Relaxed surfaces of CdGa2S4 (P-4m2)

Miller indices refer to the conventional cell with roughly a = 3.8 Å, c = 11.4 Å. A slab's termination, or an adsorbate's site, needn't be the most stable one. Unless it was free, the lattice is the bulk crystal's, which may come from another functional.

A (001) slab (1 Cd, 2 Ga and 4 S atoms), relaxed in r2SCAN+rVV10:
7
Lattice="3.7239 0 0 0 3.7239 0 0 0 23.0377" pbc="T T F"
S 0 1.862 7.136
Ga 1.862 1.862 8.337
S 1.862 0 9.851
Cd 0 0 11.519
S 0 1.862 13.187
Ga 1.862 1.862 14.701
S 1.862 0 15.902

A (001) slab (2 Cd, 4 Ga and 8 S atoms), relaxed in r2SCAN+rVV10 with the first 8 atoms held:
14
Lattice="3.7239 0 0 0 3.7239 0 0 0 34.2539" pbc="T T F"
Cd 0 0 11.519
S 0 1.862 13.161
Ga 1.862 1.862 14.66
S 1.862 0 15.848
S 0 1.862 18.406
Ga 1.862 1.862 19.594
S 1.862 0 21.093
Cd 0 0 22.735
S 0 1.862 7.136
Ga 1.862 1.862 8.337
S 1.862 0 9.851
S 0 1.862 24.403
Ga 1.862 1.862 25.917
S 1.862 0 27.118
